Relaxed structures from a DFT study of an adlayer of SiH on Mo(110)

They can include metastable forms and reference structures, such as a clean host or a free molecule. Learned potentials proposed many of the starting structures, and made any amorphous part.

A slab (H9Mo64Si9), relaxed in rev-vdW-DF2 with the first 32 atoms held:
82
Lattice="10.9074 0 0 -3.6358 10.2836 0 0 0 25" pbc="T T F"
Mo 0 0 6
Mo 2.727 0 6
Mo 5.454 0 6
Mo 8.181 0 6
Mo -0.909 2.571 6
Mo 1.818 2.571 6
Mo 4.545 2.571 6
Mo 7.272 2.571 6
Mo -1.818 5.142 6
Mo 0.909 5.142 6
Mo 3.636 5.142 6
Mo 6.363 5.142 6
Mo -2.727 7.713 6
Mo 0 7.713 6
Mo 2.727 7.713 6
Mo 5.454 7.713 6
Mo 0.909 1.285 8.226
Mo 3.636 1.285 8.226
Mo 6.363 1.285 8.226
Mo 9.089 1.285 8.226
Mo 0 3.856 8.226
Mo 2.727 3.856 8.226
Mo 5.454 3.856 8.226
Mo 8.181 3.856 8.226
Mo -0.909 6.427 8.226
Mo 1.818 6.427 8.226
Mo 4.545 6.427 8.226
Mo 7.272 6.427 8.226
Mo -1.818 8.998 8.226
Mo 0.909 8.998 8.226
Mo 3.636 8.998 8.226
Mo 6.363 8.998 8.226
Mo 8.187 0.009 10.404
Mo -0.893 2.593 10.444
Mo 4.54 2.576 10.413
Mo 0.911 5.145 10.434
Mo 6.342 5.148 10.422
Mo -2.721 7.71 10.413
Mo -0.896 10.266 10.422
Mo 5.468 0.014 10.461
Mo 1.816 2.538 10.454
Mo 7.269 2.575 10.502
Mo 3.631 5.142 10.488
Mo 9.059 5.128 10.454
Mo 0.002 7.708 10.487
Mo 2.716 7.697 10.456
Mo 5.462 7.73 10.461
Mo -3.631 10.282 10.503
Mo 3.65 1.271 12.598
Mo 9.09 1.287 12.63
Mo 0.017 3.881 12.615
Mo 7.253 6.435 12.599
Mo 3.665 9.04 12.607
Mo 0.902 1.307 12.727
Mo 6.375 1.313 12.701
Mo 2.698 3.847 12.662
Mo 5.516 3.818 12.67
Mo 8.204 3.857 12.726
Mo -0.909 6.397 12.661
Mo 4.521 6.454 12.722
Mo -1.874 9.043 12.672
Mo 0.941 8.985 12.722
Mo 6.385 9.019 12.701
Mo 1.793 6.394 12.773
Si 8.202 0.029 14.504
Si -0.902 2.58 14.492
Si 4.327 2.607 14.513
Si 6.225 5.337 14.524
Si -2.624 7.519 14.514
Si -0.679 10.222 14.525
Si 3.412 5.184 14.6
Si 0.109 7.519 14.599
Si 2.838 7.872 14.551
H 8.187 0.01 16.004
H 4.368 2.539 16.009
H 9.971 2.531 15.993
H 6.293 5.314 16.02
H 8.206 7.536 16.01
H 2.879 7.933 16.048
H -0.723 10.277 16.021
H 3.455 5.202 16.101
H 0.114 7.566 16.1

A slab (H9Mo64Si9), relaxed in rev-vdW-DF2 with the first 32 atoms held:
82
Lattice="10.9074 0 0 -3.6358 10.2836 0 0 0 25" pbc="T T F"
Mo 0 0 6
Mo 2.727 0 6
Mo 5.454 0 6
Mo 8.181 0 6
Mo -0.909 2.571 6
Mo 1.818 2.571 6
Mo 4.545 2.571 6
Mo 7.272 2.571 6
Mo -1.818 5.142 6
Mo 0.909 5.142 6
Mo 3.636 5.142 6
Mo 6.363 5.142 6
Mo -2.727 7.713 6
Mo 0 7.713 6
Mo 2.727 7.713 6
Mo 5.454 7.713 6
Mo 0.909 1.285 8.226
Mo 3.636 1.285 8.226
Mo 6.363 1.285 8.226
Mo 9.089 1.285 8.226
Mo 0 3.856 8.226
Mo 2.727 3.856 8.226
Mo 5.454 3.856 8.226
Mo 8.181 3.856 8.226
Mo -0.909 6.427 8.226
Mo 1.818 6.427 8.226
Mo 4.545 6.427 8.226
Mo 7.272 6.427 8.226
Mo -1.818 8.998 8.226
Mo 0.909 8.998 8.226
Mo 3.636 8.998 8.226
Mo 6.363 8.998 8.226
Mo 10.904 0.004 10.432
Mo -0.889 2.576 10.437
Mo 4.554 2.596 10.439
Mo 3.638 5.128 10.418
Mo 9.079 5.124 10.431
Mo 0.013 7.733 10.433
Mo 5.467 7.729 10.441
Mo -0.938 10.269 10.441
Mo 4.528 10.259 10.432
Mo 5.466 0.026 10.453
Mo 7.267 2.549 10.458
Mo 1.812 2.55 10.488
Mo 0.926 5.154 10.493
Mo 6.377 5.166 10.467
Mo 2.711 7.687 10.47
Mo 8.173 7.686 10.466
Mo 3.702 1.254 12.602
Mo 9.09 1.283 12.6
Mo 4.538 6.415 12.602
Mo -0.913 6.453 12.605
Mo 6.387 1.272 12.732
Mo 5.512 3.838 12.656
Mo -0.028 3.903 12.688
Mo 2.703 3.873 12.723
Mo 8.15 3.88 12.663
Mo 7.261 6.446 12.736
Mo 1.811 6.45 12.718
Mo -1.855 9.012 12.666
Mo 0.954 9.013 12.665
Mo 3.584 8.998 12.665
Mo 6.418 9.001 12.659
Mo 0.917 1.28 12.786
Si 2.669 0.136 14.54
Si 4.618 2.465 14.53
Si 3.938 5.062 14.538
Si -1.8 5.243 14.527
Si 5.291 7.73 14.518
Si -0.155 7.759 14.518
Si 4.683 10.265 14.524
Si 9.709 2.605 14.551
Si 1.408 2.953 14.627
H 8.357 0.104 16.019
H 2.785 0.19 16.034
H 4.507 2.397 16.026
H 9.607 2.522 16.045
H 3.909 5.151 16.034
H -1.709 5.31 16.024
H 5.269 7.613 16.014
H -0.196 7.676 16.017
H 1.509 3.024 16.123

A slab (H12Mo64Si12), relaxed in rev-vdW-DF2 with the first 32 atoms held:
88
Lattice="10.9074 0 0 -3.6358 10.2836 0 0 0 25" pbc="T T F"
Mo 0 0 6
Mo 2.727 0 6
Mo 5.454 0 6
Mo 8.181 0 6
Mo -0.909 2.571 6
Mo 1.818 2.571 6
Mo 4.545 2.571 6
Mo 7.272 2.571 6
Mo -1.818 5.142 6
Mo 0.909 5.142 6
Mo 3.636 5.142 6
Mo 6.363 5.142 6
Mo -2.727 7.713 6
Mo 0 7.713 6
Mo 2.727 7.713 6
Mo 5.454 7.713 6
Mo 0.909 1.285 8.226
Mo 3.636 1.285 8.226
Mo 6.363 1.285 8.226
Mo 9.089 1.285 8.226
Mo 0 3.856 8.226
Mo 2.727 3.856 8.226
Mo 5.454 3.856 8.226
Mo 8.181 3.856 8.226
Mo -0.909 6.427 8.226
Mo 1.818 6.427 8.226
Mo 4.545 6.427 8.226
Mo 7.272 6.427 8.226
Mo -1.818 8.998 8.226
Mo 0.909 8.998 8.226
Mo 3.636 8.998 8.226
Mo 6.363 8.998 8.226
Mo 2.742 0.017 10.445
Mo 7.287 2.587 10.445
Mo 9.991 2.556 10.421
Mo 3.629 5.127 10.421
Mo 0.924 5.158 10.445
Mo 5.469 7.729 10.445
Mo 8.174 7.698 10.421
Mo 1.811 10.269 10.421
Mo 10.891 0.019 10.457
Mo 1.799 2.562 10.483
Mo 4.528 2.59 10.456
Mo 6.345 5.133 10.483
Mo 9.073 5.16 10.456
Mo -0.018 7.704 10.484
Mo 2.711 7.732 10.457
Mo 4.527 10.275 10.483
Mo 6.303 1.317 12.575
Mo -0.059 3.889 12.576
Mo 4.486 6.459 12.575
Mo -1.877 9.03 12.576
Mo 3.679 1.276 12.675
Mo 9.111 1.276 12.74
Mo 2.749 3.847 12.74
Mo 8.223 3.847 12.675
Mo 1.861 6.419 12.675
Mo 7.293 6.418 12.739
Mo 0.931 8.989 12.74
Mo 6.405 8.989 12.676
Mo 0.93 1.284 12.752
Mo 5.474 3.855 12.751
Mo -0.889 6.426 12.752
Mo 3.657 8.997 12.751
Si 7.258 2.402 14.532
Si -0.631 2.53 14.543
Si 0.894 4.974 14.532
Si 3.915 5.101 14.543
Si 5.44 7.544 14.532
Si -2.452 7.673 14.543
Si -0.921 10.115 14.532
Si 2.099 10.241 14.544
Si 2.343 2.321 14.644
Si 6.886 4.892 14.643
Si 0.525 7.463 14.644
Si 5.07 10.034 14.644
H 5.639 0.034 16.038
H 7.295 2.256 16.025
H -0.727 2.604 16.038
H 0.931 4.826 16.026
H 3.819 5.176 16.037
H 5.477 7.398 16.025
H -2.547 7.747 16.038
H -0.886 9.969 16.026
H 2.467 2.431 16.137
H 7.01 5.003 16.136
H 0.648 7.574 16.137
H 5.197 10.145 16.137

A slab (H12Mo64Si12), relaxed in rev-vdW-DF2 with the first 32 atoms held:
88
Lattice="10.9074 0 0 -3.6358 10.2836 0 0 0 25" pbc="T T F"
Mo 0 0 6
Mo 2.727 0 6
Mo 5.454 0 6
Mo 8.181 0 6
Mo -0.909 2.571 6
Mo 1.818 2.571 6
Mo 4.545 2.571 6
Mo 7.272 2.571 6
Mo -1.818 5.142 6
Mo 0.909 5.142 6
Mo 3.636 5.142 6
Mo 6.363 5.142 6
Mo -2.727 7.713 6
Mo 0 7.713 6
Mo 2.727 7.713 6
Mo 5.454 7.713 6
Mo 0.909 1.285 8.226
Mo 3.636 1.285 8.226
Mo 6.363 1.285 8.226
Mo 9.089 1.285 8.226
Mo 0 3.856 8.226
Mo 2.727 3.856 8.226
Mo 5.454 3.856 8.226
Mo 8.181 3.856 8.226
Mo -0.909 6.427 8.226
Mo 1.818 6.427 8.226
Mo 4.545 6.427 8.226
Mo 7.272 6.427 8.226
Mo -1.818 8.998 8.226
Mo 0.909 8.998 8.226
Mo 3.636 8.998 8.226
Mo 6.363 8.998 8.226
Mo 10.885 0.016 10.413
Mo 4.534 2.556 10.421
Mo 6.373 5.157 10.421
Mo 0.022 7.697 10.413
Mo 5.478 0.011 10.451
Mo -0.905 2.57 10.462
Mo 1.821 2.597 10.451
Mo 7.287 2.56 10.474
Mo 0.905 5.143 10.462
Mo 9.086 5.116 10.451
Mo 3.62 5.153 10.474
Mo -2.718 7.725 10.46
Mo 2.725 7.716 10.463
Mo 5.429 7.702 10.452
Mo -0.918 10.271 10.46
Mo 4.546 10.28 10.463
Mo 0.945 1.249 12.623
Mo 5.454 3.856 12.603
Mo -0.945 6.465 12.622
Mo 0.86 9.017 12.62
Mo 6.41 8.979 12.621
Mo 3.633 1.277 12.678
Mo 6.333 1.307 12.695
Mo 2.757 3.833 12.695
Mo 0 3.857 12.734
Mo 8.151 3.879 12.695
Mo 4.575 6.406 12.694
Mo 7.275 6.436 12.678
Mo -1.818 8.999 12.673
Mo 3.635 8.998 12.746
Mo 9.081 1.293 12.768
Mo 1.826 6.42 12.769
Si 4.625 2.669 14.547
Si 6.285 5.042 14.547
Si -0.07 7.761 14.504
Si -3.565 10.235 14.504
Si 5.155 0.042 14.568
Si 7.788 0.311 14.63
Si 1.98 2.291 14.572
Si 9.584 2.847 14.627
Si 1.325 4.864 14.627
Si 8.932 5.42 14.571
Si 3.122 7.4 14.631
Si 5.755 7.668 14.569
H 4.698 2.766 16.043
H 6.214 4.944 16.043
H -0.044 7.745 16.004
H -3.592 10.251 16.005
H 7.889 0.292 16.128
H 1.903 2.166 16.066
H 9.643 2.756 16.124
H 1.266 4.954 16.124
H -1.899 5.544 16.065
H 3.021 7.421 16.128
H 5.848 7.78 16.063
H 1.426 10.214 16.062

A slab (H12Mo64Si12), relaxed in rev-vdW-DF2 with the first 32 atoms held:
88
Lattice="10.9074 0 0 -3.6358 10.2836 0 0 0 25" pbc="T T F"
Mo 0 0 6
Mo 2.727 0 6
Mo 5.454 0 6
Mo 8.181 0 6
Mo -0.909 2.571 6
Mo 1.818 2.571 6
Mo 4.545 2.571 6
Mo 7.272 2.571 6
Mo -1.818 5.142 6
Mo 0.909 5.142 6
Mo 3.636 5.142 6
Mo 6.363 5.142 6
Mo -2.727 7.713 6
Mo 0 7.713 6
Mo 2.727 7.713 6
Mo 5.454 7.713 6
Mo 0.909 1.285 8.226
Mo 3.636 1.285 8.226
Mo 6.363 1.285 8.226
Mo 9.089 1.285 8.226
Mo 0 3.856 8.226
Mo 2.727 3.856 8.226
Mo 5.454 3.856 8.226
Mo 8.181 3.856 8.226
Mo -0.909 6.427 8.226
Mo 1.818 6.427 8.226
Mo 4.545 6.427 8.226
Mo 7.272 6.427 8.226
Mo -1.818 8.998 8.226
Mo 0.909 8.998 8.226
Mo 3.636 8.998 8.226
Mo 6.363 8.998 8.226
Mo 2.734 0.011 10.432
Mo 5.442 0.009 10.432
Mo 8.188 0.012 10.431
Mo 10.896 0.008 10.432
Mo 4.536 2.561 10.432
Mo 9.99 2.56 10.431
Mo 0.916 5.154 10.432
Mo 3.624 5.15 10.432
Mo 6.37 5.153 10.432
Mo 9.078 5.15 10.432
Mo 2.718 7.702 10.432
Mo 8.172 7.702 10.432
Mo 1.818 2.571 10.5
Mo 7.271 2.571 10.501
Mo 0 7.713 10.501
Mo 5.454 7.713 10.5
Mo -0.067 3.903 12.555
Mo 5.386 3.904 12.555
Mo -1.886 9.046 12.556
Mo 3.569 9.046 12.554
Mo 3.697 1.242 12.698
Mo 9.151 1.242 12.699
Mo 1.879 6.384 12.698
Mo 7.333 6.383 12.698
Mo 0.919 1.273 12.754
Mo 6.374 1.272 12.754
Mo 2.742 3.851 12.753
Mo 8.197 3.85 12.754
Mo -0.897 6.413 12.755
Mo 4.555 6.414 12.753
Mo 0.926 8.992 12.755
Mo 6.378 8.992 12.754
Si -0.602 2.537 14.528
Si 4.854 2.536 14.529
Si 1.043 4.865 14.527
Si 6.5 4.862 14.528
Si -2.42 7.678 14.529
Si 3.032 7.68 14.527
Si -0.773 10.006 14.529
Si 4.681 10.005 14.528
Si 2.204 2.298 14.647
Si 7.658 2.298 14.649
Si 5.84 7.439 14.648
Si 0.386 7.44 14.651
H -0.613 2.571 16.027
H 4.838 2.575 16.027
H 1.012 4.862 16.026
H 6.46 4.865 16.027
H -2.432 7.716 16.027
H 3.025 7.713 16.026
H -0.812 10.006 16.028
H 4.645 10.005 16.027
H 2.248 2.269 16.148
H 5.884 7.408 16.149
H 7.705 2.265 16.15
H 0.434 7.407 16.153

A slab (H12Mo64Si12), relaxed in rev-vdW-DF2 with the first 32 atoms held:
88
Lattice="10.9074 0 0 -3.6358 10.2836 0 0 0 25" pbc="T T F"
Mo 0 0 6
Mo 2.727 0 6
Mo 5.454 0 6
Mo 8.181 0 6
Mo -0.909 2.571 6
Mo 1.818 2.571 6
Mo 4.545 2.571 6
Mo 7.272 2.571 6
Mo -1.818 5.142 6
Mo 0.909 5.142 6
Mo 3.636 5.142 6
Mo 6.363 5.142 6
Mo -2.727 7.713 6
Mo 0 7.713 6
Mo 2.727 7.713 6
Mo 5.454 7.713 6
Mo 0.909 1.285 8.226
Mo 3.636 1.285 8.226
Mo 6.363 1.285 8.226
Mo 9.089 1.285 8.226
Mo 0 3.856 8.226
Mo 2.727 3.856 8.226
Mo 5.454 3.856 8.226
Mo 8.181 3.856 8.226
Mo -0.909 6.427 8.226
Mo 1.818 6.427 8.226
Mo 4.545 6.427 8.226
Mo 7.272 6.427 8.226
Mo -1.818 8.998 8.226
Mo 0.909 8.998 8.226
Mo 3.636 8.998 8.226
Mo 6.363 8.998 8.226
Mo 2.743 0.005 10.443
Mo 8.168 0.01 10.447
Mo 10.898 -0.001 10.447
Mo -0.906 2.566 10.448
Mo 4.542 2.571 10.446
Mo 7.273 2.574 10.421
Mo 2.728 7.72 10.447
Mo 8.179 7.704 10.409
Mo 1.797 2.551 10.451
Mo 0.921 5.134 10.456
Mo 6.356 5.131 10.483
Mo -1.803 5.158 10.456
Mo 3.637 5.162 10.455
Mo 0.015 7.707 10.463
Mo 5.452 7.708 10.462
Mo 1.813 10.257 10.459
Mo 6.343 1.361 12.625
Mo 2.757 3.79 12.617
Mo 8.211 3.828 12.629
Mo -1.818 8.975 12.612
Mo 6.37 8.986 12.634
Mo 0.935 1.256 12.682
Mo 3.666 1.263 12.688
Mo 9.114 1.281 12.72
Mo -0.013 3.862 12.724
Mo 5.439 3.895 12.734
Mo 1.785 6.411 12.729
Mo 7.252 6.438 12.727
Mo -0.935 6.454 12.663
Mo 4.501 6.489 12.703
Mo 0.912 8.977 12.732
Mo 3.666 9.043 12.72
Si 7.092 2.717 14.532
Si 3.49 5.045 14.546
Si 7.792 8.146 14.546
Si 5.491 0.165 14.552
Si -0.533 2.267 14.609
Si 2.169 2.409 14.574
Si 8.818 5.249 14.554
Si 0.466 5.491 14.616
Si 5.961 5.528 14.64
Si 2.674 7.794 14.578
Si 5.151 9.901 14.596
Si -0.842 10.039 14.562
H 5.553 0.221 16.05
H 7.165 2.663 16.03
H 3.352 5.014 16.04
H 8.715 5.143 16.049
H 7.876 8.065 16.042
H -0.64 2.335 16.104
H 2.241 2.532 16.069
H 0.599 5.497 16.11
H 6.02 5.66 16.136
H 2.684 7.734 16.076
H 5.089 9.919 16.096
H -0.898 10.006 16.062

A slab (H14Mo64Si14), relaxed in rev-vdW-DF2 with the first 32 atoms held:
92
Lattice="10.9074 0 0 -3.6358 10.2836 0 0 0 25" pbc="T T F"
Mo 0 0 6
Mo 2.727 0 6
Mo 5.454 0 6
Mo 8.181 0 6
Mo -0.909 2.571 6
Mo 1.818 2.571 6
Mo 4.545 2.571 6
Mo 7.272 2.571 6
Mo -1.818 5.142 6
Mo 0.909 5.142 6
Mo 3.636 5.142 6
Mo 6.363 5.142 6
Mo -2.727 7.713 6
Mo 0 7.713 6
Mo 2.727 7.713 6
Mo 5.454 7.713 6
Mo 0.909 1.285 8.226
Mo 3.636 1.285 8.226
Mo 6.363 1.285 8.226
Mo 9.089 1.285 8.226
Mo 0 3.856 8.226
Mo 2.727 3.856 8.226
Mo 5.454 3.856 8.226
Mo 8.181 3.856 8.226
Mo -0.909 6.427 8.226
Mo 1.818 6.427 8.226
Mo 4.545 6.427 8.226
Mo 7.272 6.427 8.226
Mo -1.818 8.998 8.226
Mo 0.909 8.998 8.226
Mo 3.636 8.998 8.226
Mo 6.363 8.998 8.226
Mo 8.197 0.006 10.408
Mo 1.831 2.562 10.448
Mo 9.998 2.554 10.408
Mo 0.925 5.148 10.408
Mo 2.726 7.696 10.408
Mo 5.467 7.704 10.448
Mo 2.707 0.013 10.464
Mo 5.421 0.023 10.452
Mo 4.526 2.586 10.463
Mo 7.258 2.581 10.492
Mo 3.643 5.137 10.464
Mo 6.342 5.155 10.463
Mo 9.057 5.165 10.452
Mo -0.014 7.723 10.492
Mo 8.161 7.727 10.464
Mo -3.629 10.279 10.464
Mo -0.057 3.897 12.544
Mo 3.579 9.039 12.544
Mo 3.699 1.241 12.73
Mo 6.426 1.24 12.709
Mo 0.868 1.324 12.721
Mo 9.097 1.28 12.713
Mo 5.471 3.844 12.691
Mo 8.245 3.812 12.709
Mo 2.677 3.881 12.722
Mo -0.846 6.381 12.709
Mo 1.826 6.421 12.713
Mo 7.334 6.382 12.73
Mo 4.504 6.466 12.722
Mo -1.8 8.986 12.692
Mo 0.973 8.954 12.709
Mo 6.313 9.023 12.722
Si -0.644 2.613 14.511
Si 0.958 4.879 14.511
Si 2.99 7.756 14.511
Si 4.596 10.019 14.511
Si 5.02 2.198 14.6
Si 2.243 2.269 14.584
Si 7.635 2.312 14.65
Si 6.873 4.818 14.6
Si 4.028 4.865 14.568
Si -2.253 7.339 14.6
Si 5.879 7.412 14.584
Si 0.363 7.455 14.649
Si -3.243 10.007 14.568
Si -0.398 9.961 14.6
H -0.626 2.602 16.01
H 0.978 4.864 16.01
H 3.009 7.744 16.01
H 4.614 10.005 16.01
H 4.933 2.212 16.099
H 2.236 2.274 16.086
H 7.721 2.251 16.148
H 3.923 4.94 16.063
H 6.834 4.895 16.099
H -2.338 7.355 16.099
H 0.448 7.394 16.148
H 5.872 7.415 16.086
H -0.438 10.036 16.099
H -3.352 10.084 16.063

A slab (H14Mo64Si14), relaxed in rev-vdW-DF2 with the first 32 atoms held:
92
Lattice="10.9074 0 0 -3.6358 10.2836 0 0 0 25" pbc="T T F"
Mo 0 0 6
Mo 2.727 0 6
Mo 5.454 0 6
Mo 8.181 0 6
Mo -0.909 2.571 6
Mo 1.818 2.571 6
Mo 4.545 2.571 6
Mo 7.272 2.571 6
Mo -1.818 5.142 6
Mo 0.909 5.142 6
Mo 3.636 5.142 6
Mo 6.363 5.142 6
Mo -2.727 7.713 6
Mo 0 7.713 6
Mo 2.727 7.713 6
Mo 5.454 7.713 6
Mo 0.909 1.285 8.226
Mo 3.636 1.285 8.226
Mo 6.363 1.285 8.226
Mo 9.089 1.285 8.226
Mo 0 3.856 8.226
Mo 2.727 3.856 8.226
Mo 5.454 3.856 8.226
Mo 8.181 3.856 8.226
Mo -0.909 6.427 8.226
Mo 1.818 6.427 8.226
Mo 4.545 6.427 8.226
Mo 7.272 6.427 8.226
Mo -1.818 8.998 8.226
Mo 0.909 8.998 8.226
Mo 3.636 8.998 8.226
Mo 6.363 8.998 8.226
Mo 1.819 2.565 10.449
Mo 9.986 2.554 10.408
Mo 3.637 5.122 10.415
Mo 0.943 5.156 10.428
Mo 6.37 5.15 10.445
Mo 5.484 7.711 10.415
Mo 2.713 0.001 10.461
Mo 5.428 0.006 10.455
Mo 4.538 2.58 10.466
Mo 7.26 2.596 10.473
Mo 9.066 5.17 10.465
Mo -0.028 7.71 10.472
Mo 2.703 7.733 10.463
Mo 8.172 7.715 10.459
Mo 4.511 10.28 10.479
Mo 7.262 10.282 10.462
Mo -0.049 3.89 12.556
Mo 4.495 6.456 12.557
Mo 0.831 1.331 12.72
Mo 3.609 1.264 12.68
Mo 6.318 1.286 12.715
Mo 9.057 1.265 12.715
Mo 8.227 3.827 12.696
Mo 5.438 3.948 12.699
Mo -0.827 6.388 12.676
Mo 1.861 6.392 12.697
Mo 3.685 8.945 12.666
Mo -1.832 8.972 12.668
Mo 6.355 9 12.72
Mo 2.699 3.828 12.768
Mo 7.321 6.404 12.776
Mo 1.001 8.95 12.768
Si 4.789 2.485 14.538
Si -0.758 2.656 14.507
Si 0.952 4.885 14.537
Si 3.67 5.331 14.523
Si 5.614 7.376 14.514
Si 2.151 2.207 14.619
Si 7.573 2.299 14.612
Si 6.86 4.819 14.626
Si -2.166 7.309 14.614
Si -0.482 9.94 14.567
Si 2.368 9.916 14.619
Si -3.178 10 14.576
Si 4.924 9.958 14.642
Si 0.499 7.392 14.663
H 4.765 2.454 16.038
H -0.708 2.625 16.006
H 0.911 4.773 16.034
H 3.697 5.285 16.022
H 5.576 7.39 16.015
H 2.127 2.21 16.118
H 7.543 2.19 16.109
H 6.831 4.862 16.128
H -2.343 7.413 16.102
H 0.718 7.471 16.149
H -0.478 9.948 16.069
H -3.251 10.045 16.072
H 2.193 9.978 16.11
H 5.104 10.051 16.13

A slab (H14Mo64Si14), relaxed in rev-vdW-DF2 with the first 32 atoms held:
92
Lattice="10.9074 0 0 -3.6358 10.2836 0 0 0 25" pbc="T T F"
Mo 0 0 6
Mo 2.727 0 6
Mo 5.454 0 6
Mo 8.181 0 6
Mo -0.909 2.571 6
Mo 1.818 2.571 6
Mo 4.545 2.571 6
Mo 7.272 2.571 6
Mo -1.818 5.142 6
Mo 0.909 5.142 6
Mo 3.636 5.142 6
Mo 6.363 5.142 6
Mo -2.727 7.713 6
Mo 0 7.713 6
Mo 2.727 7.713 6
Mo 5.454 7.713 6
Mo 0.909 1.285 8.226
Mo 3.636 1.285 8.226
Mo 6.363 1.285 8.226
Mo 9.089 1.285 8.226
Mo 0 3.856 8.226
Mo 2.727 3.856 8.226
Mo 5.454 3.856 8.226
Mo 8.181 3.856 8.226
Mo -0.909 6.427 8.226
Mo 1.818 6.427 8.226
Mo 4.545 6.427 8.226
Mo 7.272 6.427 8.226
Mo -1.818 8.998 8.226
Mo 0.909 8.998 8.226
Mo 3.636 8.998 8.226
Mo 6.363 8.998 8.226
Mo 5.43 0.015 10.444
Mo 8.196 0.014 10.415
Mo 9.994 2.55 10.412
Mo 0.916 5.151 10.425
Mo 2.719 7.71 10.414
Mo -0.002 0.005 10.462
Mo 2.718 0.004 10.465
Mo 1.816 2.554 10.46
Mo 4.521 2.582 10.459
Mo 7.258 2.577 10.492
Mo 3.622 5.149 10.454
Mo 9.062 5.149 10.46
Mo 6.351 5.155 10.454
Mo -2.714 7.71 10.459
Mo 0.002 7.704 10.489
Mo 5.479 7.724 10.46
Mo 3.598 9.065 12.545
Mo -0.047 3.875 12.557
Mo -1.85 8.988 12.617
Mo 9.109 1.215 12.739
Mo 3.708 1.264 12.718
Mo 6.397 1.274 12.682
Mo 8.253 3.784 12.705
Mo 2.664 3.863 12.729
Mo 5.418 3.907 12.652
Mo 7.297 6.326 12.728
Mo 1.83 6.437 12.737
Mo 4.495 6.493 12.69
Mo 0.933 9.008 12.728
Mo 6.384 8.971 12.696
Mo 0.884 1.263 12.751
Mo -0.883 6.404 12.756
Si -0.635 2.552 14.511
Si 0.809 4.968 14.521
Si 3.843 5.026 14.546
Si 2.887 7.891 14.52
Si 4.833 9.87 14.549
Si 2.241 2.249 14.629
Si 5.057 2.353 14.579
Si 6.856 4.71 14.597
Si 5.837 7.381 14.602
Si -2.406 7.462 14.575
Si 7.657 2.228 14.664
Si 0.273 7.538 14.652
Si -2.297 10.1 14.857
Si 0.077 10.145 14.893
H -0.608 2.582 16.009
H 0.881 4.909 16.017
H 3.821 5.064 16.045
H 2.945 7.815 16.016
H 4.734 9.946 16.043
H 4.558 0.052 16.135
H 2.251 2.435 16.12
H 4.911 2.501 16.063
H 6.785 4.835 16.091
H 5.794 7.256 16.098
H -2.43 7.379 16.076
H -3.161 10.038 16.089
H 7.781 2.123 16.158
H 0.355 7.456 16.152

A slab (H14Mo64Si14), relaxed in rev-vdW-DF2 with the first 32 atoms held:
92
Lattice="10.9074 0 0 -3.6358 10.2836 0 0 0 25" pbc="T T F"
Mo 0 0 6
Mo 2.727 0 6
Mo 5.454 0 6
Mo 8.181 0 6
Mo -0.909 2.571 6
Mo 1.818 2.571 6
Mo 4.545 2.571 6
Mo 7.272 2.571 6
Mo -1.818 5.142 6
Mo 0.909 5.142 6
Mo 3.636 5.142 6
Mo 6.363 5.142 6
Mo -2.727 7.713 6
Mo 0 7.713 6
Mo 2.727 7.713 6
Mo 5.454 7.713 6
Mo 0.909 1.285 8.226
Mo 3.636 1.285 8.226
Mo 6.363 1.285 8.226
Mo 9.089 1.285 8.226
Mo 0 3.856 8.226
Mo 2.727 3.856 8.226
Mo 5.454 3.856 8.226
Mo 8.181 3.856 8.226
Mo -0.909 6.427 8.226
Mo 1.818 6.427 8.226
Mo 4.545 6.427 8.226
Mo 7.272 6.427 8.226
Mo -1.818 8.998 8.226
Mo 0.909 8.998 8.226
Mo 3.636 8.998 8.226
Mo 6.363 8.998 8.226
Mo 5.46 0.014 10.41
Mo 4.54 2.547 10.427
Mo -0.892 2.559 10.449
Mo 0.911 5.146 10.445
Mo 6.375 5.163 10.413
Mo 0 7.684 10.432
Mo 2.693 0.015 10.476
Mo 8.175 -0.001 10.459
Mo 10.899 0.005 10.467
Mo 1.819 2.584 10.456
Mo 7.291 2.59 10.468
Mo 3.604 5.148 10.467
Mo 9.076 5.159 10.461
Mo -2.737 7.742 10.482
Mo 2.707 7.703 10.461
Mo 5.428 7.708 10.475
Mo -0.029 3.886 12.584
Mo 5.427 3.912 12.554
Mo 0.883 9.043 12.583
Mo 3.647 1.292 12.696
Mo 6.349 1.335 12.72
Mo 9.063 1.255 12.704
Mo 2.758 3.85 12.676
Mo 8.212 3.842 12.704
Mo -0.886 6.399 12.709
Mo 4.553 6.42 12.654
Mo 7.299 6.37 12.741
Mo -1.739 8.948 12.689
Mo 3.551 9.036 12.669
Mo 6.38 8.995 12.723
Mo 0.93 1.256 12.792
Mo 1.849 6.382 12.812
Si 5.266 0.001 14.52
Si -0.59 2.453 14.539
Si 4.749 2.673 14.525
Si 0.228 7.774 14.538
Si 7.662 2.295 14.635
Si 6.622 4.767 14.551
Si -2.356 7.413 14.622
Si 5.8 7.373 14.62
Si 3.217 7.473 14.614
Si -3.077 9.915 14.626
Si 4.863 9.916 14.577
Si 2.182 2.278 14.675
Si -0.257 5.044 14.843
Si 2.065 4.862 14.948
H -0.593 2.363 16.039
H 4.828 2.696 16.023
H 6.531 4.852 16.047
H 0.26 7.842 16.037
H 1.693 10.24 16.018
H 2.274 1.957 16.144
H 7.631 2.167 16.131
H -1.145 5.011 16.063
H -2.365 7.223 16.109
H 5.977 7.419 16.112
H 3.088 7.636 16.1
H -3.197 10.03 16.118
H 4.834 10.005 16.074
H 2.937 5.12 16.156
